Relaxed surfaces of Y4C7 (P21/c)

Miller indices refer to the conventional cell with roughly a = 3.7 Å, b = 13.7 Å, c = 6.5 Å, beta = 104.6°. A slab's termination, or an adsorbate's site, needn't be the most stable one. Unless it was free, the lattice is the bulk crystal's, which may come from another functional.

A (10-2) slab with C added as an adsorbate (43 C and 24 Y atoms), relaxed in RPBE with the first 36 atoms held:
67
Lattice="8.5902 0 0 0 13.8337 0 0 0 22.8932" pbc="T T F"
C 0.939 2.986 6.435
C 5.234 3.931 6.435
C 5.682 2.703 6.677
C 1.387 4.214 6.677
Y 3.219 2.2 6.826
Y 7.514 4.716 6.826
C 5.874 1.427 7.066
C 1.579 5.49 7.066
Y 0.02 0.85 7.319
Y 4.315 6.067 7.319
C 2.398 0.106 7.624
C 6.693 6.811 7.624
Y 0.794 7.626 7.852
C 3.453 8.312 7.885
C 7.748 12.438 7.885
Y 5.089 13.124 7.852
C 3.674 9.618 8.044
C 7.969 11.133 8.044
Y 6.105 9.054 8.161
C 8.449 9.889 8.23
C 4.154 10.862 8.23
Y 1.81 11.696 8.161
C 3.414 2.972 9.18
C 7.709 3.945 9.18
Y 5.757 2.292 9.483
C 8.206 2.746 9.454
C 3.911 4.171 9.454
Y 1.462 4.625 9.483
C 8.499 1.484 9.788
C 4.204 5.433 9.788
Y 2.547 0.769 9.932
Y 6.842 6.148 9.932
C 5.079 0 10.197
C 0.784 6.917 10.197
Y 3.316 7.686 10.461
Y 7.611 13.065 10.461
C 6.002 8.442 10.629
C 1.665 12.344 10.6
Y 0.108 9.195 10.909
C 1.966 11.082 10.943
Y 4.42 11.548 10.859
C 6.273 9.704 10.979
C 2.461 9.891 11.253
C 6.773 10.91 11.262
C 5.958 2.98 12.113
Y 8.364 2.257 12.171
C 1.68 3.922 12.162
Y 4.049 4.778 12.213
C 6.47 4.208 12.33
C 2.173 2.675 12.375
Y 4.845 0.794 12.525
C 2.361 1.367 12.545
C 6.687 5.513 12.508
Y 0.775 6.197 12.529
C 3.453 7.008 12.768
C 7.029 0.169 13.098
Y 5.86 7.744 13.08
Y 1.839 12.774 13.09
C 8.269 13.664 13.072
C 8.575 8.322 13.34
C 4.3 12.369 13.343
Y 2.651 9.07 13.604
Y 6.891 11.482 13.629
C 0.194 9.593 13.741
C 4.481 11.094 13.738
C 4.966 9.874 13.996
C 0.673 10.808 14.005

A (10-2) slab (42 C and 24 Y atoms), relaxed in RPBE with the first 36 atoms held:
66
Lattice="8.5902 0 0 0 13.8337 0 0 0 22.8932" pbc="T T F"
C 0.939 2.986 6.435
C 5.234 3.931 6.435
C 5.682 2.703 6.677
C 1.387 4.214 6.677
Y 3.219 2.2 6.826
Y 7.514 4.716 6.826
C 5.874 1.427 7.066
C 1.579 5.49 7.066
Y 0.02 0.85 7.319
Y 4.315 6.067 7.319
C 2.398 0.106 7.624
C 6.693 6.811 7.624
Y 0.794 7.626 7.852
C 3.453 8.312 7.885
C 7.748 12.438 7.885
Y 5.089 13.124 7.852
C 3.674 9.618 8.044
C 7.969 11.133 8.044
Y 6.105 9.054 8.161
C 8.449 9.889 8.23
C 4.154 10.862 8.23
Y 1.81 11.696 8.161
C 3.414 2.972 9.18
C 7.709 3.945 9.18
Y 5.757 2.292 9.483
C 8.206 2.746 9.454
C 3.911 4.171 9.454
Y 1.462 4.625 9.483
C 8.499 1.484 9.788
C 4.204 5.433 9.788
Y 2.547 0.769 9.932
Y 6.842 6.148 9.932
C 5.079 0 10.197
C 0.784 6.917 10.197
Y 3.316 7.686 10.461
Y 7.611 13.065 10.461
C 5.959 8.401 10.604
C 1.664 12.35 10.605
Y 0.1 9.208 10.911
C 6.243 9.665 10.939
C 1.948 11.086 10.939
Y 4.395 11.543 10.911
C 2.444 9.886 11.211
C 6.739 10.865 11.211
Y 8.349 2.137 12.232
C 6.003 2.971 12.165
C 1.707 3.945 12.166
Y 4.053 4.78 12.232
C 6.484 4.215 12.35
C 2.189 2.701 12.35
Y 5.067 0.711 12.539
C 2.407 1.396 12.507
C 6.704 5.521 12.507
Y 0.773 6.207 12.54
C 3.463 7.021 12.77
C 7.759 13.729 12.77
Y 5.844 7.768 13.073
Y 1.548 12.983 13.073
C 8.578 8.342 13.328
C 4.282 12.409 13.329
Y 2.639 9.115 13.567
Y 6.934 11.636 13.566
C 0.176 9.62 13.716
C 4.471 11.131 13.717
C 4.919 9.903 13.956
C 0.624 10.848 13.956

A (10-2) slab with H added as an adsorbate (42 C, 1 H and 24 Y atoms), relaxed in RPBE with the first 36 atoms held:
67
Lattice="8.5902 0 0 0 13.8337 0 0 0 22.8932" pbc="T T F"
C 0.939 2.986 6.435
C 5.234 3.931 6.435
C 5.682 2.703 6.677
C 1.387 4.214 6.677
Y 3.219 2.2 6.826
Y 7.514 4.716 6.826
C 5.874 1.427 7.066
C 1.579 5.49 7.066
Y 0.02 0.85 7.319
Y 4.315 6.067 7.319
C 2.398 0.106 7.624
C 6.693 6.811 7.624
Y 0.794 7.626 7.852
C 3.453 8.312 7.885
C 7.748 12.438 7.885
Y 5.089 13.124 7.852
C 3.674 9.618 8.044
C 7.969 11.133 8.044
Y 6.105 9.054 8.161
C 8.449 9.889 8.23
C 4.154 10.862 8.23
Y 1.81 11.696 8.161
C 3.414 2.972 9.18
C 7.709 3.945 9.18
Y 5.757 2.292 9.483
C 8.206 2.746 9.454
C 3.911 4.171 9.454
Y 1.462 4.625 9.483
C 8.499 1.484 9.788
C 4.204 5.433 9.788
Y 2.547 0.769 9.932
Y 6.842 6.148 9.932
C 5.079 0 10.197
C 0.784 6.917 10.197
Y 3.316 7.686 10.461
Y 7.611 13.065 10.461
C 5.97 8.397 10.612
C 1.684 12.35 10.619
Y 0.093 9.213 10.863
C 6.236 9.671 10.944
C 1.948 11.079 10.937
Y 4.387 11.56 10.894
C 2.443 9.869 11.185
C 6.732 10.869 11.217
Y 4.06 4.708 12.145
Y 8.349 2.144 12.216
C 5.994 2.987 12.167
C 1.702 3.965 12.171
C 2.18 2.717 12.359
C 6.475 4.23 12.374
Y 5.08 0.701 12.532
C 2.391 1.41 12.516
C 6.675 5.542 12.537
Y 0.737 6.215 12.51
C 3.382 7.009 12.793
C 7.744 13.737 12.77
Y 5.959 7.834 13.046
Y 1.541 13.009 13.076
C 8.545 8.363 13.32
C 4.284 12.389 13.336
Y 2.617 9.251 13.524
Y 6.935 11.647 13.568
C 0.167 9.636 13.715
C 4.489 11.116 13.73
H 3.446 6.708 13.888
C 4.935 9.884 13.975
C 0.643 10.855 13.961

A (10-2) slab with O added as an adsorbate (42 C, 1 O and 24 Y atoms), relaxed in RPBE with the first 36 atoms held:
67
Lattice="8.5902 0 0 0 13.8337 0 0 0 22.8932" pbc="T T F"
C 0.939 2.986 6.435
C 5.234 3.931 6.435
C 5.682 2.703 6.677
C 1.387 4.214 6.677
Y 3.219 2.2 6.826
Y 7.514 4.716 6.826
C 5.874 1.427 7.066
C 1.579 5.49 7.066
Y 0.02 0.85 7.319
Y 4.315 6.067 7.319
C 2.398 0.106 7.624
C 6.693 6.811 7.624
Y 0.794 7.626 7.852
C 3.453 8.312 7.885
C 7.748 12.438 7.885
Y 5.089 13.124 7.852
C 3.674 9.618 8.044
C 7.969 11.133 8.044
Y 6.105 9.054 8.161
C 8.449 9.889 8.23
C 4.154 10.862 8.23
Y 1.81 11.696 8.161
C 3.414 2.972 9.18
C 7.709 3.945 9.18
Y 5.757 2.292 9.483
C 8.206 2.746 9.454
C 3.911 4.171 9.454
Y 1.462 4.625 9.483
C 8.499 1.484 9.788
C 4.204 5.433 9.788
Y 2.547 0.769 9.932
Y 6.842 6.148 9.932
C 5.079 0 10.197
C 0.784 6.917 10.197
Y 3.316 7.686 10.461
Y 7.611 13.065 10.461
C 5.977 8.408 10.603
C 1.662 12.359 10.607
Y 0.091 9.208 10.899
C 6.248 9.67 10.943
C 1.944 11.096 10.938
Y 4.4 11.545 10.903
C 2.44 9.894 11.209
C 6.741 10.874 11.217
Y 8.356 2.14 12.229
C 6.007 2.972 12.157
C 1.723 3.959 12.18
C 6.514 4.21 12.305
Y 4.07 4.795 12.289
C 2.199 2.712 12.356
C 6.802 5.503 12.432
Y 5.062 0.715 12.538
C 2.418 1.404 12.506
Y 0.705 6.197 12.508
C 3.446 7.069 12.691
C 7.772 13.73 12.772
Y 5.851 7.745 13.123
Y 1.542 13.001 13.077
C 8.561 8.34 13.339
C 4.283 12.406 13.331
Y 2.612 9.232 13.553
Y 6.941 11.64 13.563
C 0.165 9.616 13.721
C 4.482 11.13 13.717
O 4.056 6.468 13.863
C 4.918 9.898 13.961
C 0.635 10.842 13.955

A (10-2) slab with CO added as an adsorbate (43 C, 1 O and 24 Y atoms), relaxed in RPBE with the first 36 atoms held:
68
Lattice="8.5902 0 0 0 13.8337 0 0 0 22.8932" pbc="T T F"
C 0.939 2.986 6.435
C 5.234 3.931 6.435
C 5.682 2.703 6.677
C 1.387 4.214 6.677
Y 3.219 2.2 6.826
Y 7.514 4.716 6.826
C 5.874 1.427 7.066
C 1.579 5.49 7.066
Y 0.02 0.85 7.319
Y 4.315 6.067 7.319
C 2.398 0.106 7.624
C 6.693 6.811 7.624
Y 0.794 7.626 7.852
C 3.453 8.312 7.885
C 7.748 12.438 7.885
Y 5.089 13.124 7.852
C 3.674 9.618 8.044
C 7.969 11.133 8.044
Y 6.105 9.054 8.161
C 8.449 9.889 8.23
C 4.154 10.862 8.23
Y 1.81 11.696 8.161
C 3.414 2.972 9.18
C 7.709 3.945 9.18
Y 5.757 2.292 9.483
C 8.206 2.746 9.454
C 3.911 4.171 9.454
Y 1.462 4.625 9.483
C 8.499 1.484 9.788
C 4.204 5.433 9.788
Y 2.547 0.769 9.932
Y 6.842 6.148 9.932
C 5.079 0 10.197
C 0.784 6.917 10.197
Y 3.316 7.686 10.461
Y 7.611 13.065 10.461
C 5.933 8.393 10.637
C 1.696 12.323 10.63
Y 0.094 9.204 10.854
Y 4.384 11.56 10.89
C 6.232 9.664 10.961
C 1.955 11.054 10.964
C 2.45 9.843 11.229
C 6.734 10.861 11.228
C 1.705 3.975 12.148
Y 4.1 4.608 12.112
Y 8.36 2.134 12.218
C 6.006 2.992 12.155
C 2.18 2.724 12.345
C 6.505 4.231 12.372
Y 5.082 0.706 12.526
C 2.363 1.413 12.514
C 6.67 5.551 12.533
Y 0.639 6.165 12.512
C 7.733 13.734 12.773
C 3.351 6.951 12.956
Y 6.052 7.873 13.084
Y 1.535 13.015 13.075
C 8.539 8.349 13.331
C 4.278 12.392 13.338
Y 2.571 9.325 13.582
Y 6.914 11.669 13.583
C 0.137 9.629 13.724
C 4.48 11.114 13.714
C 4.922 9.875 13.943
C 0.625 10.846 13.967
C 3.326 6.533 14.2
O 3.317 6.127 15.339

A (10-2) slab with CO added as an adsorbate (43 C, 1 O and 24 Y atoms), relaxed in RPBE with the first 36 atoms held:
68
Lattice="8.5902 0 0 0 13.8337 0 0 0 22.8932" pbc="T T F"
C 0.939 2.986 6.435
C 5.234 3.931 6.435
C 5.682 2.703 6.677
C 1.387 4.214 6.677
Y 3.219 2.2 6.826
Y 7.514 4.716 6.826
C 5.874 1.427 7.066
C 1.579 5.49 7.066
Y 0.02 0.85 7.319
Y 4.315 6.067 7.319
C 2.398 0.106 7.624
C 6.693 6.811 7.624
Y 0.794 7.626 7.852
C 3.453 8.312 7.885
C 7.748 12.438 7.885
Y 5.089 13.124 7.852
C 3.674 9.618 8.044
C 7.969 11.133 8.044
Y 6.105 9.054 8.161
C 8.449 9.889 8.23
C 4.154 10.862 8.23
Y 1.81 11.696 8.161
C 3.414 2.972 9.18
C 7.709 3.945 9.18
Y 5.757 2.292 9.483
C 8.206 2.746 9.454
C 3.911 4.171 9.454
Y 1.462 4.625 9.483
C 8.499 1.484 9.788
C 4.204 5.433 9.788
Y 2.547 0.769 9.932
Y 6.842 6.148 9.932
C 5.079 0 10.197
C 0.784 6.917 10.197
Y 3.316 7.686 10.461
Y 7.611 13.065 10.461
C 5.96 8.406 10.58
C 1.667 12.337 10.606
Y 0.113 9.21 10.879
C 6.242 9.671 10.923
C 1.952 11.069 10.947
Y 4.384 11.543 10.911
C 2.441 9.873 11.239
C 6.725 10.866 11.22
C 1.653 3.928 12.076
Y 8.338 2.127 12.229
C 5.997 2.979 12.189
C 2.161 2.703 12.303
Y 4.042 4.719 12.289
C 6.487 4.221 12.361
Y 5.055 0.71 12.544
C 2.407 1.404 12.501
C 6.749 5.521 12.517
Y 0.624 6.159 12.636
C 3.647 7.095 12.709
C 7.773 13.714 12.771
Y 5.975 7.865 13.034
Y 1.549 12.98 13.065
C 8.412 8.381 13.229
C 4.296 12.4 13.33
Y 6.924 11.662 13.577
Y 2.585 9.057 13.725
C 0.114 9.626 13.659
C 4.458 11.121 13.726
C 3.068 6.38 13.764
C 4.877 9.887 13.985
C 0.623 10.814 13.954
O 2.152 6.933 14.599

A (10-2) slab with C5Y4 beyond the crystal's formula (54 C and 32 Y atoms), relaxed in r2SCAN:
86
Lattice="8.5295 0 0 0 13.7101 0 0 0 25.5468" pbc="T T F"
C 5.36 3.911 7.647
C 5.764 2.677 7.872
C 1.983 4.305 7.892
Y 3.351 2.238 8.047
Y 7.543 4.809 8.033
C 1.574 5.466 8.226
C 5.842 1.393 8.263
Y 4.305 5.98 8.54
Y 8.447 0.749 8.655
C 2.256 0.2 8.817
C 6.735 6.766 8.862
Y 0.757 7.638 9.137
C 3.464 8.224 9.127
Y 5.066 12.982 9.089
C 7.652 12.342 9.203
C 3.608 9.531 9.294
Y 6.005 8.973 9.434
C 7.859 11.046 9.367
Y 1.743 11.615 9.406
C 4.074 10.771 9.495
C 8.358 9.828 9.553
C 7.783 3.853 10.243
C 3.464 2.952 10.371
C 8.238 2.676 10.625
C 3.946 4.147 10.64
Y 5.795 2.247 10.662
Y 1.526 4.637 10.739
C 8.41 1.423 11.037
C 4.153 5.42 10.963
Y 2.512 0.807 11.127
Y 6.823 6.068 11.158
C 0.776 6.871 11.404
C 5.057 13.689 11.389
Y 3.279 7.616 11.691
C 5.899 8.29 11.83
C 1.653 12.253 11.818
Y 7.538 12.944 11.767
Y 0.044 9.111 12.109
Y 4.312 11.483 12.059
C 6.14 9.552 12.177
C 1.895 10.993 12.161
C 2.374 9.795 12.438
C 6.62 10.746 12.46
C 5.983 2.964 13.087
C 1.7 3.915 13.109
C 2.179 2.717 13.385
C 6.464 4.158 13.369
Y 4.03 4.599 13.438
Y 8.291 2.227 13.488
C 2.421 1.458 13.729
C 6.705 5.42 13.717
Y 5.066 0.766 13.78
Y 0.795 6.094 13.856
C 3.298 6.839 14.143
C 7.546 0.022 14.157
Y 5.78 7.642 14.389
Y 1.562 12.903 14.419
C 4.193 12.287 14.51
C 8.45 8.29 14.584
Y 2.548 9.073 14.808
C 0.128 9.563 14.906
C 4.365 11.034 14.922
Y 6.808 11.463 14.884
C 0.61 10.758 15.176
C 4.82 9.857 15.304
C 4.246 3.882 15.993
Y 2.331 2.095 16.141
C 0 2.939 16.052
Y 6.598 4.737 16.112
C 4.744 2.664 16.179
C 4.951 1.368 16.344
C 0.465 4.179 16.253
C 0.61 5.486 16.42
Y 3.317 6.072 16.41
Y 7.538 0.728 16.458
C 5.868 6.944 16.684
C 1.818 13.51 16.73
Y 4.157 12.961 16.892
Y 8.298 7.73 17.007
C 2.5 8.244 17.32
C 6.761 12.317 17.283
Y 5.061 8.901 17.514
Y 0.723 11.472 17.5
C 2.091 9.405 17.655
C 6.839 11.033 17.675
C 7.243 9.8 17.9

A (10-2) slab with C2 beyond the crystal's formula (58 C and 32 Y atoms), relaxed in r2SCAN:
90
Lattice="8.5295 0 0 0 13.7101 0 0 0 29.8397" pbc="T T F"
C 0.906 2.934 9.8
C 5.174 3.837 9.778
C 5.646 2.63 10.024
C 1.387 4.147 10.03
Y 3.199 2.117 10.15
Y 7.519 4.529 10.151
C 5.855 1.369 10.417
C 1.561 5.416 10.407
Y 0.002 0.813 10.696
Y 4.002 5.786 10.707
C 7.373 7.018 10.728
C 6.154 6.664 10.772
C 2.396 0.081 11.015
Y 1.032 7.656 11.243
Y 5.065 12.969 11.237
C 3.486 8.194 11.298
C 7.683 12.322 11.336
C 3.649 9.492 11.463
C 7.909 11.029 11.502
Y 6.032 9.081 11.637
Y 1.789 11.574 11.588
C 8.425 9.814 11.703
C 4.137 10.73 11.676
C 3.398 2.969 12.469
C 7.644 3.935 12.49
Y 5.729 2.251 12.787
C 8.142 2.74 12.773
C 3.888 4.14 12.811
Y 1.443 4.592 12.85
C 8.399 1.49 13.123
C 4.176 5.385 13.172
Y 2.529 0.77 13.29
Y 6.774 6.057 13.362
C 0.785 6.861 13.542
C 5.046 13.696 13.56
Y 3.316 7.598 13.89
Y 7.546 12.963 13.881
C 5.938 8.277 13.977
C 1.667 12.252 13.994
Y 0.086 9.078 14.209
Y 4.33 11.475 14.221
C 6.182 9.554 14.308
C 1.914 10.986 14.316
C 2.407 9.789 14.562
C 6.651 10.749 14.562
C 5.952 2.961 15.278
C 1.666 3.921 15.278
C 2.16 2.724 15.523
C 6.421 4.156 15.532
Y 8.273 2.235 15.619
Y 3.987 4.632 15.631
C 2.407 1.458 15.845
C 6.665 5.433 15.863
Y 0.758 6.113 15.95
Y 5.058 0.747 15.959
C 7.557 0.015 16.28
C 3.288 6.849 16.298
Y 5.83 7.653 16.477
Y 1.545 12.94 16.55
C 8.427 8.325 16.668
C 4.205 12.22 16.717
Y 2.631 9.119 16.989
C 0.186 9.57 17.029
C 4.462 10.97 17.067
Y 6.874 11.459 17.053
C 4.959 9.775 17.349
C 0.676 10.741 17.371
C 4.178 3.896 18.137
C 8.466 2.98 18.164
Y 6.571 4.629 18.202
Y 2.285 2.136 18.252
C 4.694 2.681 18.338
C 0.425 4.218 18.376
C 4.92 1.388 18.503
C 0.588 5.516 18.542
Y 7.538 0.741 18.603
Y 3.042 6.054 18.597
C 1.678 13.629 18.824
C 5.23 6.692 19.112
C 6.449 7.046 19.068
Y 0.072 7.924 19.133
Y 4.072 12.897 19.144
C 2.513 8.294 19.433
C 6.749 12.341 19.423
Y 5.084 9.181 19.689
Y 0.875 11.593 19.69
C 2.686 9.563 19.81
C 6.958 11.08 19.816
C 3.168 10.776 20.039
C 7.429 9.873 20.062

A (10-2) slab with CY4 beyond the crystal's formula (64 C and 40 Y atoms), relaxed in r2SCAN:
104
Lattice="8.5295 0 0 0 13.7101 0 0 0 28.272" pbc="T T F"
C 5.293 3.927 7.643
C 5.707 2.696 7.867
Y 7.483 4.76 8.01
Y 3.316 2.169 8.051
C 5.796 1.412 8.243
Y 8.468 0.742 8.632
Y 4.411 6.047 8.568
C 2.269 0.195 8.815
C 6.728 6.757 8.849
Y 0.716 7.653 9.143
C 3.451 8.221 9.126
Y 5.066 12.973 9.104
C 7.673 12.327 9.186
C 3.595 9.529 9.288
C 7.862 11.028 9.351
Y 1.737 11.603 9.444
Y 5.999 9.019 9.485
C 8.367 9.809 9.547
C 4.071 10.765 9.497
C 7.789 3.866 10.222
C 3.439 2.967 10.323
C 8.22 2.678 10.599
C 3.939 4.152 10.613
Y 5.772 2.249 10.665
Y 1.523 4.619 10.755
C 8.406 1.427 10.999
C 4.171 5.415 10.954
Y 2.524 0.798 11.155
Y 6.824 6.063 11.181
C 0.772 6.859 11.373
C 5.035 13.704 11.397
Y 3.281 7.62 11.707
C 1.655 12.27 11.842
Y 7.535 12.942 11.751
C 5.909 8.282 11.857
Y 0.037 9.105 12.138
Y 4.298 11.479 12.093
C 6.14 9.553 12.174
C 1.882 11 12.17
C 2.364 9.799 12.422
C 6.623 10.756 12.413
C 5.985 2.965 13.078
C 1.709 3.903 13.089
Y 8.291 2.217 13.437
C 2.191 2.704 13.373
C 6.462 4.161 13.359
Y 4.027 4.639 13.44
C 2.423 1.443 13.713
C 6.695 5.425 13.709
Y 5.055 0.765 13.824
Y 0.806 6.097 13.861
C 7.562 0 14.136
C 3.297 6.855 14.136
Y 5.789 7.613 14.411
Y 1.539 12.945 14.448
C 8.429 8.285 14.563
C 4.171 12.267 14.558
Y 2.568 9.071 14.832
Y 6.833 11.493 14.835
C 0.133 9.549 14.913
C 4.404 11.006 14.899
C 4.885 9.807 15.183
C 0.61 10.745 15.194
C 4.23 3.911 15.85
C 8.501 2.954 15.859
C 4.712 2.71 16.102
C 0.455 4.157 16.098
Y 6.558 4.606 16.134
Y 2.296 2.232 16.179
C 4.94 1.44 16.43
C 0.685 5.428 16.415
Y 7.589 0.768 16.521
Y 3.313 6.09 16.565
C 1.559 0.006 16.875
C 5.823 6.851 16.899
Y 8.299 7.647 17.091
Y 4.07 12.912 17.117
C 2.423 8.295 17.318
C 6.718 12.283 17.272
Y 5.072 9.091 17.517
Y 0.822 11.461 17.607
C 2.656 9.558 17.659
C 6.903 11.032 17.673
C 3.156 10.743 17.949
C 7.335 9.844 18.05
C 6.757 3.901 18.725
Y 4.857 2.107 18.828
C 2.524 2.945 18.775
Y 0.595 4.691 18.787
C 7.262 2.682 18.921
C 2.999 4.181 18.984
C 7.451 1.383 19.086
C 3.144 5.489 19.146
Y 5.879 6.057 19.129
Y 1.529 0.737 19.168
C 8.396 6.953 19.423
C 4.326 13.515 19.457
Y 6.656 12.968 19.64
Y 2.183 7.663 19.704
C 0.799 12.299 20.028
Y 3.279 11.541 20.221
Y 7.641 8.95 20.262
C 0.888 11.014 20.405
C 1.301 9.783 20.629

A (10-2) slab with C3Y4 beyond the crystal's formula (52 C and 32 Y atoms), relaxed in r2SCAN:
84
Lattice="8.5295 0 0 0 13.7101 0 0 0 25.0344" pbc="T T F"
C 3.9 2.529 7.642
C 8.165 4.326 7.642
Y 0.882 2.199 7.808
Y 5.147 4.657 7.808
C 3.349 1.414 7.995
C 7.614 5.441 7.995
Y 5.955 0.774 8.359
Y 1.69 6.081 8.359
C 8.348 0.215 8.55
C 4.083 6.64 8.55
Y 6.776 7.603 8.866
C 0.906 8.229 8.895
C 5.171 12.336 8.895
Y 2.511 12.962 8.866
C 1.071 9.533 9.063
C 5.335 11.032 9.063
Y 3.475 8.944 9.153
Y 7.739 11.621 9.153
C 5.822 9.805 9.259
C 1.558 10.76 9.259
C 1.016 2.977 10.083
C 5.281 3.878 10.083
C 5.747 2.683 10.391
C 1.482 4.172 10.391
Y 3.312 2.214 10.48
Y 7.577 4.641 10.48
C 5.876 1.406 10.75
C 1.611 5.449 10.75
Y 0.014 0.821 10.876
Y 4.279 6.034 10.876
C 6.791 6.878 11.133
C 2.527 13.688 11.133
Y 0.757 7.625 11.469
Y 5.022 12.94 11.469
C 3.381 8.293 11.552
C 7.646 12.272 11.552
Y 6.041 9.092 11.821
Y 1.776 11.473 11.821
C 3.617 9.555 11.9
C 7.882 11.01 11.9
C 8.36 9.815 12.185
C 4.095 10.75 12.185
C 3.467 2.96 12.849
C 7.732 3.895 12.849
C 8.209 2.7 13.134
C 3.945 4.155 13.134
Y 5.786 2.237 13.214
Y 1.521 4.618 13.214
C 8.446 1.438 13.482
C 4.181 5.417 13.482
Y 2.54 0.77 13.566
Y 6.805 6.085 13.566
C 5.035 0.023 13.902
C 0.771 6.832 13.902
Y 3.283 7.676 14.159
Y 7.548 12.889 14.159
C 5.951 8.261 14.284
C 1.686 12.304 14.284
Y 8.514 9.069 14.554
C 6.08 9.538 14.643
C 1.815 11.027 14.643
Y 4.25 11.496 14.554
C 2.281 9.832 14.951
C 6.546 10.733 14.951
C 6.004 2.95 15.775
C 1.739 3.905 15.775
Y 8.352 2.089 15.882
Y 4.087 4.766 15.882
C 2.227 2.678 15.971
C 6.491 4.177 15.971
C 2.391 1.374 16.139
C 6.656 5.481 16.139
Y 5.051 0.748 16.169
Y 0.786 6.107 16.169
C 3.479 7.07 16.485
C 7.743 13.495 16.485
Y 5.872 7.629 16.676
Y 1.607 12.936 16.676
C 8.478 8.269 17.039
C 4.213 12.296 17.039
Y 2.415 9.054 17.227
Y 6.68 11.512 17.227
C 7.927 9.384 17.393
C 3.662 11.181 17.393

A (10-2) slab with C2Y8 beyond the crystal's formula (58 C and 40 Y atoms), relaxed in r2SCAN:
98
Lattice="8.5295 0 0 0 13.7101 0 0 0 27.6547" pbc="T T F"
Y 0.736 2.062 7.673
Y 5.001 4.793 7.673
Y 6.1 0.737 8.325
Y 1.835 6.118 8.325
C 8.395 0.136 8.523
C 4.13 6.719 8.523
Y 6.727 7.66 8.842
C 0.927 8.217 8.837
C 5.192 12.348 8.837
Y 2.462 12.906 8.842
C 1.051 9.529 9.014
C 5.316 11.037 9.014
Y 3.454 9.017 9.195
C 5.81 9.811 9.238
C 1.545 10.754 9.238
Y 7.719 11.548 9.195
C 0.973 3.025 9.812
C 5.237 3.83 9.812
C 5.707 2.674 10.248
C 1.442 4.181 10.248
Y 3.267 2.217 10.4
Y 7.532 4.638 10.4
C 5.908 1.43 10.672
C 1.643 5.425 10.672
Y 0.031 0.808 10.874
Y 4.296 6.047 10.874
C 2.502 -0.001 11.068
C 6.766 6.856 11.068
Y 0.75 7.626 11.426
Y 5.015 12.939 11.426
C 3.394 8.271 11.554
C 7.659 12.294 11.554
Y 6.02 9.088 11.829
Y 1.755 11.477 11.829
C 3.603 9.548 11.879
C 7.867 11.017 11.879
C 8.349 9.812 12.119
C 4.084 10.753 12.119
C 3.471 2.966 12.72
C 7.736 3.889 12.72
C 8.215 2.695 13.03
C 3.95 4.16 13.03
Y 5.786 2.205 13.125
Y 1.521 4.65 13.125
C 8.433 1.433 13.396
C 4.168 5.422 13.396
Y 2.545 0.769 13.542
Y 6.81 6.086 13.542
C 5.041 0 13.827
C 0.777 6.855 13.827
Y 3.273 7.624 14.113
Y 7.537 12.941 14.113
C 5.915 8.288 14.259
C 1.65 12.277 14.259
Y 0.032 9.06 14.53
Y 4.297 11.505 14.53
C 6.132 9.55 14.625
C 1.868 11.015 14.625
C 2.347 9.821 14.935
C 6.611 10.744 14.935
C 5.999 2.957 15.536
C 1.734 3.898 15.536
Y 8.327 2.233 15.826
C 2.215 2.693 15.776
C 6.48 4.162 15.776
Y 4.063 4.622 15.826
C 2.424 1.416 16.1
C 6.688 5.439 16.1
Y 5.068 0.771 16.229
Y 0.803 6.084 16.229
C 7.581 0.001 16.587
C 3.316 6.854 16.587
Y 5.787 7.663 16.781
Y 1.522 12.902 16.781
C 8.439 8.285 16.983
C 4.174 12.28 16.983
Y 2.551 9.072 17.255
Y 6.816 11.493 17.255
C 0.111 9.529 17.407
C 4.376 11.036 17.407
C 4.845 9.88 17.843
C 0.58 10.685 17.843
C 0.008 2.956 18.417
C 4.272 3.899 18.417
Y 2.363 2.162 18.46
Y 6.628 4.693 18.46
C 4.766 2.674 18.64
C 0.502 4.181 18.64
Y 7.621 0.805 18.812
C 4.891 1.362 18.818
C 0.626 5.493 18.818
Y 3.356 6.051 18.812
C 5.952 6.991 19.132
C 1.688 13.574 19.132
Y 8.248 7.592 19.33
Y 3.983 12.973 19.33
Y 5.082 8.917 19.981
Y 0.817 11.648 19.981
